Relaxed surfaces of Bi2Hf3Sc3Ru8 (Pm-3m)

Miller indices refer to the conventional cell with roughly a = 6.4 Å. A slab's termination, or an adsorbate's site, needn't be the most stable one. Unless it was free, the lattice is the bulk crystal's, which may come from another functional.

A (110) slab (6 Bi, 9 Hf, 24 Ru and 9 Sc atoms), relaxed in PBEsol with the first 16 atoms held:
48
Lattice="6.41 0 0 0 9.0651 0 0 0 26.336" pbc="T T F"
Hf 0 0 12.033
Bi 3.205 0 12.033
Ru 1.606 2.262 12.033
Ru 4.804 2.262 12.033
Bi 0 4.533 12.033
Sc 3.205 4.533 12.033
Ru 1.606 6.803 12.033
Ru 4.804 6.803 12.033
Ru 1.606 0 14.294
Ru 4.804 0 14.294
Sc 0 2.266 14.299
Hf 3.205 2.266 14.299
Ru 1.606 4.533 14.303
Ru 4.804 4.533 14.303
Sc 0 6.799 14.299
Hf 3.205 6.799 14.299
Bi 3.205 4.533 7.187
Bi 0 0 7.293
Sc 3.205 0 7.501
Hf 0 4.533 7.619
Ru 1.584 2.296 7.669
Ru 4.826 2.296 7.669
Ru 1.584 6.769 7.669
Ru 4.826 6.769 7.669
Hf 3.205 2.291 9.733
Hf 3.205 6.774 9.733
Ru 1.595 0 9.774
Ru 4.815 0 9.774
Sc 0 2.235 9.762
Ru 1.62 4.533 9.766
Ru 4.79 4.533 9.766
Sc 0 6.83 9.762
Bi 3.205 4.533 16.549
Bi 0 0 16.572
Sc 3.205 0 16.559
Ru 1.603 2.266 16.558
Ru 4.807 2.266 16.558
Hf 0 4.533 16.603
Ru 1.603 6.799 16.558
Ru 4.807 6.799 16.558
Ru 1.743 0 18.706
Ru 4.667 0 18.706
Ru 1.527 4.533 18.722
Ru 4.883 4.533 18.722
Hf 3.205 2.306 18.755
Hf 3.205 6.759 18.755
Sc 0 2.181 18.907
Sc 0 6.884 18.907

A (211) slab (8 Bi, 12 Hf, 32 Ru and 12 Sc atoms), relaxed in PBEsol:
64
Lattice="9.0651 0 0 0 11.1025 0 0 0 25.4728" pbc="T T F"
Sc 6.78 1.875 7.651
Ru 6.881 4.727 7.848
Hf 6.808 7.43 7.761
Ru 6.886 10.2 7.868
Bi 4.332 5.542 8.531
Bi 4.388 0.007 8.624
Sc 0.078 5.598 8.786
Hf 9.046 0.046 8.889
Ru 8.932 2.83 8.91
Ru 8.906 8.414 8.922
Ru 4.621 2.772 8.966
Ru 4.666 8.293 8.952
Sc 2.269 9.179 9.983
Ru 2.29 0.908 10.122
Hf 2.271 3.647 10.053
Ru 2.322 6.436 10.134
Ru 6.792 0.93 10.195
Hf 6.788 3.756 10.193
Ru 6.795 6.484 10.2
Sc 6.786 9.301 10.233
Sc 4.551 1.84 11.408
Ru 0.036 4.632 11.426
Ru 4.526 4.647 11.397
Hf 4.549 7.37 11.405
Ru 0.026 10.189 11.435
Ru 4.526 10.194 11.41
Bi 9.063 1.855 11.465
Bi 0.017 7.388 11.458
Ru 2.273 2.784 12.661
Sc 2.281 5.54 12.666
Ru 2.282 8.333 12.672
Hf 2.278 11.081 12.658
Hf 6.81 0.021 12.815
Ru 6.814 2.769 12.8
Sc 6.814 5.562 12.807
Ru 6.806 8.319 12.812
Ru 4.559 0.913 14.038
Bi 4.55 3.714 14.015
Ru 4.569 6.471 14.047
Bi 4.531 9.248 14.008
Ru 9.059 0.909 14.063
Hf 0.016 3.732 14.068
Ru 9.059 6.455 14.076
Sc 0.018 9.262 14.065
Sc 2.253 1.802 15.24
Ru 2.262 4.619 15.273
Ru 6.855 4.666 15.338
Hf 2.256 7.346 15.28
Ru 2.259 10.173 15.278
Hf 6.804 7.456 15.42
Ru 6.823 10.195 15.351
Sc 6.802 1.923 15.49
Ru 0.133 2.809 16.521
Ru 0.088 8.331 16.507
Ru 4.373 2.689 16.551
Ru 4.399 8.273 16.563
Hf 4.513 11.056 16.584
Sc 4.611 5.505 16.687
Bi 8.92 11.095 16.849
Bi 8.864 5.56 16.942
Ru 2.354 0.903 17.604
Ru 2.348 6.376 17.625
Hf 2.275 3.673 17.712
Sc 2.248 9.227 17.822

A (210) slab (8 Bi, 12 Hf, 32 Ru and 12 Sc atoms), relaxed in PBEsol with the first 20 atoms held:
64
Lattice="6.41 0 0 0 14.3332 0 0 0 26.4608" pbc="T T F"
Ru 1.606 5.021 11.797
Ru 4.804 5.021 11.797
Ru 1.606 12.185 11.791
Ru 4.804 12.185 11.791
Sc 0 0 12.512
Hf 3.205 0 12.512
Hf 0 7.167 12.512
Bi 3.205 7.167 12.512
Ru 1.606 2.149 13.233
Ru 4.804 2.149 13.233
Ru 1.606 9.312 13.227
Ru 4.804 9.312 13.227
Sc 0 4.3 13.946
Hf 3.205 4.3 13.946
Bi 0 11.467 13.946
Sc 3.205 11.467 13.946
Ru 1.606 6.451 14.658
Ru 4.804 6.451 14.658
Ru 1.606 13.621 14.664
Ru 4.804 13.621 14.664
Ru 1.394 13.978 7.722
Ru 5.016 13.978 7.722
Bi 0 8.628 8.062
Sc 0 1.724 8.209
Hf 3.205 1.402 8.266
Sc 3.205 8.747 8.28
Ru 1.767 3.603 9.077
Ru 4.643 3.603 9.077
Ru 1.602 10.645 9.077
Ru 4.808 10.645 9.077
Sc 0 5.657 9.485
Bi 3.205 12.833 9.479
Hf 0 12.912 9.645
Hf 3.205 5.709 9.717
Ru 1.598 7.842 10.313
Ru 4.812 7.842 10.313
Ru 1.608 0.711 10.404
Ru 4.802 0.711 10.404
Sc 3.205 2.847 11.107
Bi 0 2.866 11.083
Sc 0 10.013 11.066
Hf 3.205 10.035 11.108
Bi 3.205 1.406 15.337
Hf 0 1.447 15.367
Sc 0 8.598 15.371
Hf 3.205 8.641 15.4
Ru 1.629 10.776 16.087
Ru 4.781 10.776 16.087
Ru 1.608 3.602 16.162
Ru 4.802 3.602 16.162
Sc 0 12.916 16.727
Sc 3.205 5.804 16.861
Hf 3.205 12.886 16.877
Bi 0 5.789 16.982
Ru 1.626 8.022 17.382
Ru 4.784 8.022 17.382
Ru 1.531 0.769 17.498
Ru 4.879 0.769 17.498
Hf 3.205 2.571 18.078
Hf 0 10.113 18.13
Sc 0 2.647 18.258
Bi 3.205 10.001 18.541
Ru 1.466 12.219 18.669
Ru 4.944 12.219 18.669

A (321) slab (12 Bi, 18 Hf, 48 Ru and 18 Sc atoms), relaxed in PBEsol with the first 32 atoms held:
96
Lattice="11.1025 0 0 3.7008 13.8472 0 0 0 24.431" pbc="T T F"
Hf 3.701 4.945 10.93
Ru 6.475 4.941 10.926
Sc 9.252 4.945 10.93
Ru 12.03 4.949 10.933
Bi 5.551 11.869 10.93
Ru 8.321 11.869 10.93
Bi 11.102 11.869 10.93
Ru 13.884 11.869 10.93
Sc 1.85 2.473 11.786
Ru 4.628 2.474 11.781
Hf 7.402 2.473 11.786
Ru 10.175 2.472 11.792
Hf 3.701 9.396 11.786
Ru 6.475 9.401 11.785
Sc 9.252 9.396 11.786
Ru 12.03 9.391 11.788
Hf 0 0 12.643
Sc 5.551 0 12.643
Ru 8.329 0.004 12.646
Bi 1.85 6.924 12.643
Ru 4.62 6.924 12.643
Bi 7.402 6.924 12.643
Ru 10.183 6.924 12.643
Ru 6.475 13.843 12.639
Ru 8.329 4.446 13.501
Ru 2.774 4.456 13.498
Sc 5.551 4.451 13.499
Hf 11.102 4.451 13.499
Ru 4.628 11.376 13.494
Hf 7.402 11.375 13.499
Ru 10.175 11.374 13.505
Sc 12.953 11.375 13.499
Bi 9.182 7.966 7.35
Bi 3.633 7.957 7.415
Sc 1.895 1.004 7.602
Ru 4.752 0.747 7.747
Hf 7.458 0.952 7.69
Ru 10.206 0.803 7.761
Ru 11.944 7.845 7.783
Ru 6.415 7.878 7.778
Sc 1.845 5.495 8.345
Sc 9.325 12.269 8.314
Hf 7.397 5.536 8.444
Hf 3.748 12.36 8.424
Ru 10.059 5.538 8.542
Ru 6.514 12.487 8.455
Ru 12.105 12.518 8.472
Ru 4.586 5.561 8.558
Bi 5.516 3.058 8.947
Bi 11.089 3.051 9.043
Sc 12.861 9.889 9.122
Hf 7.337 9.884 9.185
Ru 2.783 2.95 9.285
Ru 8.301 2.959 9.262
Ru 10.074 9.839 9.277
Ru 4.55 9.877 9.265
Ru 0.952 0.517 10.095
Hf 3.756 0.498 10.095
Ru 6.515 0.521 10.105
Sc 9.303 0.512 10.12
Ru 2.731 7.441 10.096
Sc 5.504 7.436 10.109
Ru 8.277 7.445 10.084
Hf 11.057 7.418 10.098
Ru 0.881 1.978 14.325
Bi 3.67 1.982 14.325
Ru 6.447 1.978 14.332
Bi 9.217 1.972 14.296
Ru 2.795 8.921 14.34
Sc 5.545 8.916 14.309
Ru 8.344 8.932 14.331
Hf 11.097 8.933 14.33
Hf 3.774 6.438 15.193
Ru 6.518 6.433 15.244
Sc 9.338 6.431 15.244
Ru 12.068 6.459 15.22
Ru 8.356 13.34 15.167
Ru 13.881 13.346 15.182
Sc 5.581 13.345 15.336
Hf 11.109 13.34 15.252
Ru 10.221 3.942 15.94
Ru 4.742 3.985 15.935
Ru 6.53 10.774 15.909
Ru 12.044 10.828 15.907
Hf 7.414 3.982 16.034
Sc 1.872 4.013 16.166
Bi 3.709 10.959 16.248
Bi 9.262 11.035 16.358
Ru 4.743 8.396 16.624
Ru 10.19 8.457 16.643
Hf 10.974 1.533 16.741
Ru 2.386 1.609 16.734
Ru 8.067 1.563 16.724
Hf 7.436 8.405 16.723
Sc 5.432 1.536 16.803
Sc 12.976 8.381 16.818
